Relaxed point defects in Te5Sr6As2Mg2 (R-3m)

Each is one defect in a periodic cell, named by the atoms that it adds and removes. Nearby atoms may have rearranged, and its site needn't be the most stable one. Unless it was free, the lattice is the bulk crystal's, which may come from another functional.

Sr in place of one As atom (As13Mg14Sr43Te35, charge +1, atomic moments summing to 0.5 μB), loosely relaxed in r2SCAN+rVV10:
105
Lattice="-9.1901 -7.9588 0 2.2975 -11.9383 0 -4.595 -2.6529 26.8802" pbc="T T T"
Te -4.598 -15.911 -0.002
Te -6.88 -11.934 0
Te -2.3 -11.944 -0.002
Te -9.187 -7.955 0.003
Te -4.586 -7.957 0.009
Te -0.004 -7.956 0.01
Te -2.294 -3.982 0.011
Sr -0.018 -10.623 1.936
Sr -6.889 -6.608 1.937
Sr 0.021 -2.658 1.939
Sr -6.895 -14.581 1.953
Sr -2.301 -14.599 1.951
Sr -4.58 -10.61 1.954
Sr -2.295 -6.63 1.973
Te -6.942 -17.253 3.919
Te -4.589 -13.261 3.934
Te 0.029 -13.3 3.922
Te -6.873 -9.233 3.923
Te -2.287 -9.296 3.96
Te -4.604 -5.302 3.962
Te 0.009 -5.291 3.958
Sr -4.681 -15.946 5.837
Sr -2.227 -11.995 5.842
Sr -6.872 -11.843 5.84
Sr -9.192 -7.957 5.82
Sr -4.574 -7.941 5.909
Sr -0.019 -7.949 5.906
Sr -2.288 -3.998 5.909
Te -2.426 -14.709 7.793
Te -6.927 -14.414 7.789
Te -4.424 -10.658 7.794
Te -2.296 -6.628 7.903
Te 0.086 -10.66 7.973
Te -9.19 -10.513 7.977
Te -6.975 -6.681 7.974
Sr -6.9 -16.736 9.86
Sr -0.438 -13.529 9.875
Sr -4.595 -13.264 9.882
Sr -9.235 -13.194 9.9
Sr -6.449 -9.536 9.885
Sr -2.206 -9.283 9.902
Sr -4.631 -5.386 9.902
Sr -9.194 -7.96 10.028
As -4.579 -15.873 11.751
As -9.181 -15.815 11.757
As -6.855 -11.99 11.753
As -2.356 -11.957 11.755
As -4.495 -8.011 11.756
As -2.385 -4.035 11.755
Mg -9.209 -10.647 12.449
Mg -9.218 -18.544 12.459
Mg -6.84 -6.649 12.451
Mg -6.877 -14.556 12.607
Mg -2.349 -14.609 12.608
Mg -4.563 -10.657 12.611
Mg -2.291 -6.635 12.56
Mg -9.188 -7.966 14.22
Mg -9.184 -15.912 14.431
Mg -4.605 -15.937 14.436
Mg -2.28 -11.952 14.44
Mg -6.895 -11.933 14.438
Mg -4.579 -7.973 14.43
Mg -2.305 -3.988 14.426
As -9.171 -18.58 15.135
As -9.197 -10.598 15.13
As -6.909 -6.655 15.132
As -6.891 -14.592 15.234
As -2.302 -14.601 15.234
As -4.591 -10.619 15.235
As -2.297 -6.638 15.214
Sr -6.896 -17.278 17.062
Sr -9.195 -13.262 17.084
Sr -4.596 -13.268 17.104
Sr -11.461 -9.277 17.064
Sr -6.92 -9.275 17.061
Sr -2.288 -9.29 17.087
Sr -4.598 -5.318 17.085
Te -9.182 -15.923 19.024
Te -4.602 -15.93 19.03
Te -11.489 -11.934 19.026
Te -6.901 -11.931 19.027
Te -2.287 -11.941 19.029
Te -9.189 -7.959 19.038
Te -4.6 -7.969 19.022
Sr -9.189 -18.569 20.988
Sr -11.487 -14.594 20.978
Sr -6.894 -14.592 20.982
Sr -2.296 -14.594 20.986
Sr -9.192 -10.613 20.989
Sr -4.595 -10.614 20.981
Sr -6.888 -6.637 20.99
Te -6.889 -17.245 22.95
Te -4.597 -13.265 22.947
Te -4.589 -5.309 22.949
Te -11.49 -17.245 22.95
Te -9.19 -13.267 22.951
Te -11.483 -9.281 22.953
Te -6.893 -9.289 22.955
Sr -11.49 -19.897 24.901
Sr -9.187 -15.919 24.898
Sr -4.59 -15.92 24.901
Sr -11.483 -11.933 24.902
Sr -6.891 -11.94 24.902
Sr -9.186 -7.957 24.906
Sr -4.594 -7.958 24.905

Sr in place of one As atom (As13Mg14Sr43Te35, charge +3), loosely relaxed in r2SCAN+rVV10:
105
Lattice="-9.1901 -7.9588 0 2.2975 -11.9383 0 -4.595 -2.6529 26.8802" pbc="T T T"
Te -4.591 -7.956 0.002
Te -0.008 -7.963 -0.001
Te -2.292 -3.984 0.001
Sr -6.906 -14.587 1.905
Sr -2.299 -14.605 1.904
Sr -4.583 -10.608 1.904
Sr -0.024 -10.634 1.889
Sr -6.897 -6.607 1.891
Sr -2.298 -6.631 1.93
Sr 0.024 -2.663 1.893
Te -6.966 -17.268 3.912
Te -4.597 -13.267 3.904
Te 0.05 -13.316 3.913
Te -2.287 -9.301 3.949
Te -6.873 -9.215 3.914
Te -4.615 -5.308 3.95
Te 0.007 -5.289 3.948
Sr -4.708 -15.952 5.747
Sr -2.22 -12.023 5.745
Sr -6.862 -11.833 5.751
Sr -9.193 -7.962 5.793
Sr -4.564 -7.939 5.849
Sr -0.03 -7.939 5.847
Sr -2.302 -4.015 5.846
Te -2.495 -14.755 7.73
Te -6.93 -14.354 7.731
Te -4.353 -10.694 7.736
Te -2.296 -6.627 7.895
Te 0.102 -10.669 8.044
Te -9.194 -10.498 8.042
Te -6.995 -6.703 8.041
Sr -6.893 -16.622 9.735
Sr -0.541 -13.575 9.73
Sr -6.355 -9.592 9.734
Sr -4.599 -13.266 9.832
Sr -9.238 -13.218 9.85
Sr -2.225 -9.257 9.858
Sr -4.611 -5.38 9.854
Sr -9.188 -7.963 10.014
As -9.166 -15.867 11.748
As -4.601 -15.892 11.747
As -6.875 -11.953 11.742
As -2.327 -11.97 11.744
As -4.557 -7.98 11.748
As -2.329 -3.985 11.741
Mg -9.38 -18.457 12.598
Mg -6.885 -14.56 12.627
Mg -2.329 -14.611 12.626
Mg -9.193 -10.838 12.598
Mg -4.566 -10.633 12.624
Mg -2.283 -6.63 12.57
Mg -6.697 -6.532 12.6
Mg -9.184 -7.962 14.321
Mg -9.17 -15.886 14.483
Mg -4.613 -15.901 14.494
Mg -2.3 -11.976 14.491
Mg -6.857 -11.932 14.491
Mg -4.562 -7.984 14.48
Mg -2.325 -3.987 14.48
As -9.172 -18.577 15.167
As -6.888 -14.577 15.234
As -2.306 -14.604 15.233
As -9.19 -10.597 15.169
As -4.578 -10.619 15.231
As -6.902 -6.645 15.172
As -2.292 -6.632 15.198
Sr -6.89 -17.263 17.132
Sr -9.19 -13.265 17.144
Sr -11.47 -9.28 17.134
Sr -6.904 -9.277 17.132
Sr -2.292 -9.284 17.144
Sr -4.589 -5.312 17.146
Sr -4.593 -13.266 17.166
Te -9.182 -15.922 19.023
Te -4.596 -15.928 19.031
Te -11.484 -11.935 19.028
Te -6.897 -11.93 19.028
Te -2.286 -11.938 19.03
Te -9.188 -7.958 19.033
Te -4.594 -7.966 19.021
Sr -9.186 -18.571 21.016
Sr -11.487 -14.594 21.009
Sr -6.892 -14.592 21.012
Sr -2.294 -14.593 21.016
Sr -9.19 -10.611 21.018
Sr -4.593 -10.614 21.011
Sr -6.887 -6.638 21.016
Te -11.488 -17.246 22.948
Te -6.888 -17.248 22.948
Te -9.19 -13.268 22.948
Te -4.599 -13.268 22.945
Te -4.592 -5.308 22.949
Te -11.484 -9.282 22.951
Te -6.891 -9.29 22.952
Sr -11.492 -19.9 24.898
Sr -9.19 -15.921 24.895
Sr -4.594 -15.922 24.899
Sr -11.483 -11.936 24.901
Sr -6.896 -11.943 24.902
Sr -9.187 -7.96 24.905
Sr -4.594 -7.961 24.903
Te -9.197 -18.564 26.87
Te -11.476 -14.591 26.872
Te -6.901 -14.605 26.867
Te -4.595 -2.656 26.874

Sr in place of one As atom (As13Mg14Sr43Te35, charge +5), relaxed in r2SCAN+rVV10:
105
Lattice="-9.1901 -7.9588 0 2.2975 -11.9383 0 -4.595 -2.6529 26.8802" pbc="T T T"
Sr -0.017 -10.637 1.849
Sr -6.902 -6.607 1.849
Sr 0.029 -2.656 1.85
Sr -6.907 -14.591 1.861
Sr -2.29 -14.608 1.859
Sr -4.582 -10.6 1.861
Sr -2.296 -6.633 1.889
Te -6.97 -17.274 3.89
Te -4.592 -13.265 3.856
Te 0.063 -13.318 3.889
Te -2.277 -9.306 3.922
Te -6.876 -9.205 3.892
Te -4.621 -5.311 3.919
Te 0.013 -5.279 3.922
Sr -4.716 -15.943 5.671
Sr -2.214 -12.034 5.669
Sr -6.846 -11.823 5.674
Sr -9.192 -7.96 5.734
Sr -4.555 -7.95 5.778
Sr -0.021 -7.93 5.78
Sr -2.31 -4.012 5.776
Te -2.521 -14.77 7.682
Te -6.934 -14.305 7.684
Te -4.315 -10.708 7.688
Te -2.292 -6.627 7.847
Te 0.147 -10.685 8.092
Te -9.203 -10.456 8.083
Te -7.025 -6.725 8.082
Sr -6.886 -16.568 9.645
Sr -0.585 -13.599 9.65
Sr -6.318 -9.629 9.645
Sr -4.592 -13.264 9.763
Sr -9.249 -13.229 9.768
Sr -2.231 -9.243 9.771
Sr -4.592 -5.381 9.766
Sr -9.184 -7.956 10.031
As -9.164 -15.864 11.735
As -4.602 -15.883 11.728
As -6.859 -11.954 11.727
As -2.333 -11.973 11.735
As -4.549 -8 11.728
As -2.353 -3.991 11.731
Mg -6.885 -14.556 12.626
Mg -2.34 -14.611 12.625
Mg -4.566 -10.64 12.623
Mg -2.293 -6.631 12.559
Mg -9.199 -11.188 12.659
Mg -0.505 -10.316 12.663
Mg -6.381 -6.353 12.662
Mg -4.65 -15.86 14.522
Mg -9.152 -15.833 14.51
Mg -2.323 -12.026 14.522
Mg -6.808 -11.925 14.52
Mg -4.527 -8.037 14.505
Mg -2.388 -3.999 14.507
Mg -9.187 -7.964 14.746
As -9.169 -18.58 15.14
As -9.198 -10.597 15.139
As -6.907 -6.654 15.137
As -2.335 -14.622 15.236
As -6.893 -14.55 15.236
As -4.556 -10.634 15.234
As -2.297 -6.636 15.189
Sr -6.892 -17.18 17.216
Sr -9.2 -13.266 17.187
Sr -4.593 -13.267 17.222
Sr -11.543 -9.325 17.214
Sr -6.831 -9.32 17.214
Sr -2.29 -9.282 17.189
Sr -4.591 -5.317 17.188
Te -9.189 -7.962 18.947
Te -9.197 -15.913 19.029
Te -4.583 -15.926 19.038
Te -11.49 -11.952 19.031
Te -6.905 -11.95 19.036
Te -2.294 -11.929 19.039
Te -4.579 -7.96 19.029
Sr -9.18 -18.575 21.034
Sr -9.192 -10.604 21.035
Sr -4.598 -10.614 21.05
Sr -6.894 -6.641 21.034
Sr -11.486 -14.593 21.055
Sr -6.893 -14.595 21.05
Sr -2.295 -14.592 21.054
Te -11.483 -17.25 22.935
Te -6.89 -17.253 22.931
Te -9.188 -13.259 22.935
Te -4.598 -13.267 22.942
Te -11.482 -9.282 22.935
Te -6.897 -9.285 22.936
Te -4.597 -5.31 22.94
Sr -11.488 -19.898 24.89
Sr -9.187 -15.918 24.879
Sr -4.595 -15.925 24.892
Sr -11.483 -11.935 24.89
Sr -6.897 -11.938 24.894
Sr -9.187 -7.958 24.896
Sr -4.592 -7.964 24.891
Te -9.197 -18.556 26.848
Te -6.899 -14.604 26.849
Te -4.591 -2.653 26.848
Te -11.472 -14.593 26.85
Te -9.186 -10.606 26.863
Te -4.603 -10.616 26.86
Te -6.881 -6.64 26.861

Sr in place of one As atom (As13Mg14Sr43Te35, charge -1), loosely relaxed in r2SCAN+rVV10:
105
Lattice="-9.1901 -7.9588 0 2.2975 -11.9383 0 -4.595 -2.6529 26.8802" pbc="T T T"
Te -4.603 -15.912 0.001
Te -6.885 -11.935 0.002
Te -2.302 -11.942 0.001
Te 2.296 -11.937 0.006
Te -4.589 -7.958 0.011
Te -0.003 -7.956 0.01
Te -2.298 -3.98 0.012
Sr -6.895 -14.578 1.981
Sr -2.309 -14.599 1.979
Sr -4.585 -10.612 1.982
Sr -0.016 -10.615 1.968
Sr -6.891 -6.612 1.966
Sr -2.297 -6.629 1.995
Sr 0.013 -2.659 1.968
Te -6.925 -17.239 3.921
Te -4.595 -13.26 3.945
Te 0.01 -13.294 3.918
Te -6.875 -9.253 3.921
Te -2.3 -9.289 3.959
Te -4.602 -5.302 3.96
Te 0.003 -5.298 3.955
Sr -9.191 -7.955 5.84
Sr -4.661 -15.939 5.908
Sr -2.245 -11.978 5.914
Sr -6.884 -11.86 5.911
Sr -0.018 -7.959 5.949
Sr -4.592 -7.939 5.959
Sr -2.286 -3.99 5.955
Te -2.383 -14.687 7.823
Te -6.935 -14.464 7.817
Te -4.478 -10.632 7.824
Te 0.069 -10.653 7.918
Te -9.192 -10.533 7.917
Te -6.968 -6.663 7.924
Te -2.293 -6.628 7.903
Sr -6.894 -16.839 9.942
Sr -4.595 -13.272 9.897
Sr -9.223 -13.165 9.921
Sr -2.184 -9.312 9.924
Sr -4.663 -5.398 9.921
Sr -0.35 -13.489 9.965
Sr -6.535 -9.494 9.986
Sr -9.188 -7.96 9.957
As -4.567 -15.853 11.753
As -9.182 -15.761 11.763
As -6.825 -12.01 11.756
As -2.373 -11.947 11.755
As -4.446 -8.036 11.754
As -2.442 -4.067 11.759
Mg -9.16 -18.576 12.346
Mg -9.215 -10.581 12.337
Mg -6.879 -6.702 12.345
Mg -2.291 -6.64 12.542
Mg -6.864 -14.55 12.578
Mg -2.365 -14.602 12.581
Mg -4.553 -10.667 12.586
Mg -9.183 -7.968 14.043
Mg -4.593 -15.957 14.398
Mg -9.185 -15.925 14.39
Mg -6.911 -11.927 14.395
Mg -2.259 -11.929 14.399
Mg -4.585 -7.96 14.39
Mg -2.291 -3.984 14.387
As -9.156 -18.58 15.117
As -9.196 -10.592 15.105
As -6.912 -6.657 15.114
As -6.886 -14.598 15.228
As -2.293 -14.594 15.227
As -4.595 -10.615 15.23
As -2.296 -6.638 15.218
Sr -6.89 -17.292 16.996
Sr -9.193 -13.257 17.025
Sr -4.593 -13.268 17.045
Sr -11.443 -9.268 16.995
Sr -6.932 -9.263 16.992
Sr -2.281 -9.292 17.028
Sr -4.601 -5.319 17.027
Te -9.177 -15.924 19.016
Te -4.601 -15.93 19.023
Te -11.486 -11.93 19.019
Te -6.899 -11.927 19.019
Te -2.282 -11.943 19.022
Te -9.187 -7.959 19.038
Te -4.602 -7.969 19.015
Sr -11.487 -14.594 20.948
Sr -9.187 -18.566 20.966
Sr -6.893 -14.591 20.955
Sr -2.295 -14.595 20.958
Sr -9.192 -10.615 20.966
Sr -4.594 -10.613 20.954
Sr -6.888 -6.635 20.965
Te -4.597 -13.266 22.949
Te -11.491 -17.243 22.954
Te -6.889 -17.244 22.955
Te -9.19 -13.269 22.953
Te -11.485 -9.281 22.954
Te -6.892 -9.288 22.956
Te -4.591 -5.308 22.952
Sr -11.491 -19.898 24.906
Sr -9.19 -15.92 24.904
Sr -4.592 -15.92 24.907
Sr -11.485 -11.932 24.907
Sr -6.893 -11.938 24.907
Sr -9.188 -7.958 24.91
Sr -4.597 -7.958 24.91

Sr in place of one As atom (As13Mg14Sr43Te35, charge +2, atomic moments summing to 0.3 μB), relaxed in r2SCAN+rVV10:
105
Lattice="-9.1901 -7.9588 0 2.2975 -11.9383 0 -4.595 -2.6529 26.8802" pbc="T T T"
Te -4.587 -7.955 0.002
Te -0.004 -7.959 0.003
Te -2.291 -3.983 0.001
Sr -6.897 -14.584 1.933
Sr -2.295 -14.602 1.934
Sr -4.58 -10.605 1.933
Sr -0.016 -10.628 1.919
Sr -6.89 -6.607 1.919
Sr 0.025 -2.658 1.92
Sr -2.295 -6.63 1.956
Te -6.945 -17.259 3.909
Te -4.59 -13.261 3.91
Te 0.046 -13.307 3.912
Te -2.288 -9.297 3.945
Te -6.871 -9.22 3.909
Te 0.011 -5.288 3.944
Te -4.606 -5.304 3.953
Sr -4.689 -15.944 5.8
Sr -2.217 -12.007 5.793
Sr -6.866 -11.83 5.791
Sr -9.184 -7.955 5.804
Sr -4.57 -7.945 5.883
Sr -0.022 -7.945 5.869
Sr -2.29 -4.003 5.88
Te -6.936 -14.377 7.75
Te -2.445 -14.722 7.76
Te -4.392 -10.687 7.762
Te -2.291 -6.631 7.895
Te 0.094 -10.664 7.986
Te -9.197 -10.492 8.002
Te -6.984 -6.687 8.014
Sr -6.97 -16.67 9.791
Sr -0.495 -13.526 9.805
Sr -6.421 -9.62 9.805
Sr -4.598 -13.287 9.853
Sr -9.241 -13.189 9.882
Sr -2.224 -9.276 9.887
Sr -4.614 -5.374 9.87
Sr -9.17 -7.944 10.034
As -4.62 -15.935 11.748
As -6.837 -12.016 11.75
As -2.356 -11.978 11.747
As -2.35 -3.977 11.746
As -9.216 -15.799 11.756
As -4.564 -7.989 11.751
Mg -9.237 -18.491 12.476
Mg -9.13 -10.701 12.5
Mg -6.9 -14.574 12.62
Mg -2.352 -14.622 12.613
Mg -4.573 -10.668 12.618
Mg -6.725 -6.581 12.589
Mg -2.301 -6.597 12.566
Mg -9.181 -7.969 14.293
Mg -9.197 -15.902 14.448
Mg -2.28 -11.962 14.45
Mg -2.304 -3.973 14.444
Mg -4.623 -15.917 14.476
Mg -6.875 -11.948 14.464
Mg -4.565 -7.996 14.466
As -9.166 -18.582 15.13
As -9.187 -10.599 15.143
As -6.899 -14.593 15.24
As -2.309 -14.605 15.229
As -4.584 -10.627 15.234
As -6.906 -6.655 15.178
As -2.304 -6.631 15.208
Sr -6.902 -17.267 17.102
Sr -9.197 -13.264 17.113
Sr -4.593 -13.269 17.135
Sr -11.471 -9.281 17.098
Sr -6.909 -9.286 17.104
Sr -2.29 -9.293 17.113
Sr -4.592 -5.314 17.118
Te -9.189 -15.923 19.035
Te -4.602 -15.93 19.038
Te -11.487 -11.934 19.036
Te -6.9 -11.937 19.037
Te -2.287 -11.941 19.038
Te -9.192 -7.961 19.041
Te -4.596 -7.969 19.03
Sr -9.188 -18.571 21.006
Sr -11.489 -14.594 20.997
Sr -6.894 -14.594 21.001
Sr -2.297 -14.594 21.002
Sr -9.192 -10.613 21.005
Sr -4.595 -10.614 20.998
Sr -6.889 -6.639 21.001
Te -4.597 -13.266 22.949
Te -11.49 -17.246 22.952
Te -6.887 -17.248 22.953
Te -9.191 -13.267 22.952
Te -11.485 -9.282 22.955
Te -6.893 -9.288 22.957
Te -4.592 -5.308 22.951
Sr -11.491 -19.897 24.896
Sr -9.188 -15.919 24.89
Sr -4.59 -15.92 24.897
Sr -11.482 -11.933 24.896
Sr -6.893 -11.941 24.898
Sr -9.186 -7.959 24.9
Sr -4.592 -7.96 24.899
Te -9.193 -18.563 26.87
Te -11.474 -14.589 26.873
Te -6.896 -14.6 26.871
Te -13.78 -10.609 26.876

Sr in place of one As atom (As13Mg14Sr43Te35, charge +4, atomic moments summing to 0.2 μB), relaxed in r2SCAN+rVV10:
105
Lattice="-9.1901 -7.9588 0 2.2975 -11.9383 0 -4.595 -2.6529 26.8802" pbc="T T T"
Sr -6.907 -14.589 1.888
Sr -2.295 -14.608 1.886
Sr -4.582 -10.604 1.888
Sr -0.02 -10.635 1.874
Sr -6.9 -6.608 1.875
Sr -2.295 -6.631 1.915
Sr 0.027 -2.66 1.877
Te -6.966 -17.271 3.898
Te -4.595 -13.267 3.873
Te 0.057 -13.321 3.895
Te -2.281 -9.304 3.928
Te -6.873 -9.212 3.901
Te -4.616 -5.31 3.932
Te 0.011 -5.284 3.933
Sr -4.712 -15.949 5.712
Sr -2.216 -12.029 5.709
Sr -6.855 -11.828 5.716
Sr -9.193 -7.962 5.76
Sr -4.556 -7.948 5.814
Sr -0.025 -7.934 5.814
Sr -2.305 -4.015 5.812
Te -2.504 -14.764 7.706
Te -6.932 -14.331 7.706
Te -4.335 -10.701 7.71
Te -2.295 -6.629 7.869
Te -7.003 -6.708 8.047
Te 0.115 -10.676 8.056
Te -9.194 -10.485 8.05
Sr -6.89 -16.604 9.7
Sr -0.557 -13.584 9.698
Sr -6.34 -9.609 9.696
Sr -4.595 -13.265 9.803
Sr -9.244 -13.224 9.814
Sr -2.231 -9.25 9.819
Sr -4.6 -5.38 9.815
Sr -9.185 -7.96 9.998
As -9.167 -15.869 11.747
As -4.601 -15.888 11.743
As -6.869 -11.953 11.74
As -2.329 -11.969 11.744
As -4.557 -7.987 11.743
As -2.339 -3.987 11.741
Mg -9.526 -18.373 12.632
Mg -6.886 -14.56 12.632
Mg -2.332 -14.61 12.63
Mg -9.196 -11 12.63
Mg -4.568 -10.634 12.628
Mg -2.289 -6.63 12.57
Mg -6.551 -6.447 12.633
Mg -9.161 -15.86 14.501
Mg -4.632 -15.879 14.513
Mg -2.313 -12.001 14.511
Mg -6.832 -11.928 14.51
Mg -9.186 -7.962 14.53
Mg -4.546 -8.01 14.497
Mg -2.357 -3.992 14.498
As -9.166 -18.58 15.16
As -6.891 -14.562 15.24
As -2.321 -14.612 15.239
As -9.194 -10.591 15.162
As -4.567 -10.626 15.237
As -6.91 -6.651 15.162
As -2.295 -6.634 15.198
Sr -6.89 -17.221 17.182
Sr -9.196 -13.264 17.172
Sr -4.593 -13.266 17.203
Sr -11.505 -9.301 17.183
Sr -6.868 -9.299 17.18
Sr -2.293 -9.283 17.174
Sr -4.59 -5.315 17.173
Te -9.19 -15.916 19.041
Te -4.588 -15.928 19.049
Te -11.486 -11.943 19.043
Te -6.903 -11.94 19.046
Te -2.29 -11.934 19.049
Te -9.185 -7.96 19.01
Te -4.589 -7.963 19.042
Sr -9.183 -18.572 21.031
Sr -11.487 -14.594 21.036
Sr -6.893 -14.593 21.036
Sr -2.295 -14.592 21.04
Sr -9.192 -10.608 21.033
Sr -4.596 -10.615 21.035
Sr -6.891 -6.638 21.032
Te -9.192 -13.265 22.95
Te -11.486 -17.248 22.95
Te -6.889 -17.249 22.951
Te -4.599 -13.269 22.951
Te -11.483 -9.281 22.953
Te -6.894 -9.287 22.954
Te -4.593 -5.308 22.952
Sr -11.492 -19.9 24.893
Sr -9.19 -15.919 24.886
Sr -4.593 -15.924 24.894
Sr -11.483 -11.935 24.894
Sr -6.896 -11.941 24.895
Sr -9.187 -7.959 24.899
Sr -4.593 -7.962 24.896
Te -9.198 -18.561 26.858
Te -11.476 -14.591 26.862
Te -6.899 -14.604 26.859
Te -9.184 -10.607 26.874
Te -4.602 -10.616 26.871
Te -6.883 -6.638 26.871
Te -4.594 -2.654 26.862

Mg in place of one Te atom (As14Mg15Sr42Te34, charge +1, atomic moments summing to 0.2 μB), relaxed in r2SCAN+rVV10:
105
Lattice="-9.1901 -7.9588 0 2.2975 -11.9383 0 -4.595 -2.6529 26.8802" pbc="T T T"
Sr -6.885 -14.574 1.885
Sr -2.286 -14.607 1.882
Sr -4.573 -10.607 1.917
Sr -0.013 -10.596 1.915
Sr -6.911 -6.635 1.883
Sr -2.305 -6.65 1.917
Sr 0 -2.652 1.916
Te -6.89 -17.187 3.876
Te -4.544 -13.297 3.882
Te -0.017 -13.261 3.877
Te -6.875 -9.275 3.884
Te -2.297 -9.286 3.934
Te -4.651 -5.331 3.877
Te 0.002 -5.325 3.881
Sr -6.816 -11.979 5.716
Sr -9.194 -7.871 5.707
Sr -2.375 -4.024 5.705
Sr -4.6 -15.922 5.908
Sr -2.291 -11.94 5.892
Sr -4.594 -7.954 5.888
Sr 0.001 -7.958 5.886
Te -2.214 -14.611 7.855
Te -6.932 -14.517 7.857
Te 0.046 -10.684 7.855
Mg -9.195 -10.61 7.879
Te -4.671 -10.6 7.857
Te -6.947 -6.706 7.857
Te -2.247 -6.556 7.852
Sr -6.892 -17.241 9.838
Sr -4.593 -13.265 9.833
Sr -2.291 -9.283 9.822
Sr -4.597 -5.314 9.837
Sr -9.188 -13.351 9.999
Sr -0.076 -13.223 9.997
Sr -6.817 -9.245 9.999
As -9.194 -15.929 11.741
As -4.596 -15.917 11.714
As -6.871 -11.95 11.733
As -2.307 -11.925 11.74
As -4.582 -7.955 11.74
As -9.192 -7.932 11.731
As -2.323 -3.993 11.73
Mg -6.867 -14.602 12.545
Mg -2.326 -14.608 12.544
Mg -9.194 -10.611 12.481
Mg -6.899 -6.604 12.544
Mg -9.189 -18.55 12.553
Mg -4.581 -10.624 12.552
Mg -2.32 -6.64 12.553
Mg -9.189 -15.916 14.429
Mg -4.593 -15.919 14.42
Mg -6.894 -11.939 14.413
Mg -2.293 -11.94 14.428
Mg -9.187 -7.962 14.411
Mg -4.596 -7.961 14.428
Mg -2.296 -3.977 14.411
As -9.192 -18.572 15.198
As -6.893 -14.594 15.191
As -2.302 -14.59 15.192
As -9.191 -10.612 15.162
As -4.597 -10.611 15.197
As -6.891 -6.63 15.191
As -2.297 -6.633 15.197
Sr -6.892 -17.246 17.077
Sr -9.191 -13.258 17.071
Sr -4.598 -13.264 17.077
Sr -11.483 -9.289 17.073
Sr -6.899 -9.287 17.071
Sr -2.299 -9.286 17.082
Sr -4.595 -5.303 17.077
Te -9.188 -15.914 19.013
Te -4.597 -15.916 19.017
Te -11.488 -11.939 19.015
Te -6.894 -11.937 19.014
Te -2.297 -11.944 19.015
Te -9.189 -7.959 19.014
Te -4.598 -7.958 19.013
Sr -9.191 -18.569 20.967
Sr -11.489 -14.592 20.968
Sr -6.897 -14.59 20.97
Sr -2.297 -14.592 20.971
Sr -9.191 -10.612 20.97
Sr -4.594 -10.612 20.966
Sr -6.892 -6.632 20.969
Te -11.489 -17.244 22.929
Te -6.895 -17.247 22.926
Te -9.193 -13.262 22.93
Te -4.598 -13.266 22.926
Te -11.488 -9.283 22.927
Te -6.891 -9.287 22.927
Te -4.595 -5.306 22.931
Sr -11.492 -19.9 24.873
Sr -9.189 -15.913 24.872
Sr -4.601 -15.924 24.875
Sr -11.49 -11.931 24.876
Sr -6.894 -11.939 24.873
Sr -9.185 -7.96 24.875
Sr -4.59 -7.957 24.875
Te -9.193 -18.567 26.834
Te -11.478 -14.576 26.85
Te -6.889 -14.591 26.847
Te -2.316 -14.594 26.847
Te -9.188 -10.614 26.845
Te -4.599 -10.609 26.843
Te -6.879 -6.646 26.849

Mg in place of one As atom (As13Mg15Sr42Te35, charge +3), relaxed in r2SCAN+rVV10:
105
Lattice="-9.1901 -7.9588 0 2.2975 -11.9383 0 -4.595 -2.6529 26.8802" pbc="T T T"
Sr -6.888 -14.588 1.924
Sr -2.297 -14.59 1.925
Sr -4.6 -10.616 1.923
Sr -0.001 -10.615 1.919
Sr -6.89 -6.633 1.92
Sr -2.299 -6.634 1.927
Sr 0.005 -2.658 1.918
Te -6.894 -17.251 3.905
Te -4.593 -13.264 3.912
Te 0.009 -13.268 3.904
Te -6.9 -9.281 3.903
Te -2.3 -9.291 3.91
Te -4.596 -5.298 3.906
Te 0.002 -5.309 3.906
Sr -4.602 -15.929 5.806
Sr -6.903 -11.928 5.804
Sr -2.285 -11.943 5.806
Sr -9.19 -7.959 5.823
Sr -4.606 -7.954 5.806
Sr 0.001 -7.966 5.806
Sr -2.29 -3.973 5.807
Te -6.89 -14.576 7.806
Te -2.313 -14.6 7.812
Te -4.59 -10.623 7.809
Te -2.297 -6.627 7.788
Te -9.193 -10.578 7.883
Te 0.025 -10.624 7.879
Te -6.92 -6.649 7.886
Sr -6.893 -17.153 9.736
Sr -9.202 -13.284 9.683
Sr -4.599 -13.269 9.72
Sr -0.084 -13.308 9.733
Sr -6.823 -9.33 9.738
Sr -2.315 -9.256 9.675
Sr -4.57 -5.309 9.689
As -9.189 -15.862 11.678
As -4.596 -15.897 11.685
As -6.874 -11.964 11.68
As -2.34 -11.963 11.674
As -4.55 -7.965 11.682
As -2.325 -4 11.678
Mg -6.888 -14.576 12.464
Mg -2.317 -14.611 12.46
Mg -9.193 -11.039 12.486
Mg -4.581 -10.619 12.459
Mg -0.404 -10.371 12.475
Mg -2.287 -6.628 12.463
Mg -6.526 -6.439 12.498
Mg -9.261 -7.95 13
Mg -4.656 -15.88 14.373
Mg -9.148 -15.841 14.368
Mg -2.297 -12.03 14.363
Mg -6.817 -11.906 14.368
Mg -4.529 -8.023 14.37
Mg -2.369 -3.995 14.37
As -9.082 -18.626 15.041
As -2.351 -14.642 15.136
As -6.896 -14.52 15.138
As -4.518 -10.639 15.133
As -9.196 -10.518 15.066
As -6.962 -6.689 15.078
As -2.29 -6.635 15.143
Mg -9.168 -7.969 15.84
Sr -6.883 -16.934 17.147
Sr -4.591 -13.265 17.095
Sr -9.21 -13.232 17.075
Sr -11.751 -9.451 17.146
Sr -2.249 -9.286 17.073
Sr -4.61 -5.348 17.078
Sr -6.604 -9.443 17.153
Te -9.182 -7.965 18.699
Te -9.21 -15.884 19.019
Te -4.555 -15.903 19.018
Te -11.506 -11.988 19.021
Te -6.899 -11.981 19.018
Te -2.323 -11.913 19.011
Te -4.535 -7.961 19.022
Sr -9.201 -18.562 20.982
Sr -6.881 -14.596 21.04
Sr -2.296 -14.584 21.04
Sr -9.193 -10.634 20.982
Sr -4.595 -10.621 21.038
Sr -6.867 -6.629 20.98
Sr -11.482 -14.595 21.061
Te -11.477 -17.256 22.925
Te -6.892 -17.276 22.889
Te -9.179 -13.255 22.925
Te -4.595 -13.266 22.941
Te -11.459 -9.273 22.887
Te -6.914 -9.277 22.892
Te -4.604 -5.309 22.926
Sr -11.472 -19.903 24.916
Sr -9.186 -15.921 24.912
Sr -4.6 -15.926 24.918
Sr -11.485 -11.936 24.911
Sr -6.895 -11.933 24.918
Sr -9.19 -7.961 24.92
Sr -4.595 -7.961 24.91
Te -11.485 -14.596 26.848
Te -4.593 -10.611 26.85
Te -9.188 -18.565 26.859
Te -6.894 -14.593 26.853
Te -9.187 -10.614 26.854
Te -6.89 -6.637 26.856
Te -4.592 -2.656 26.851
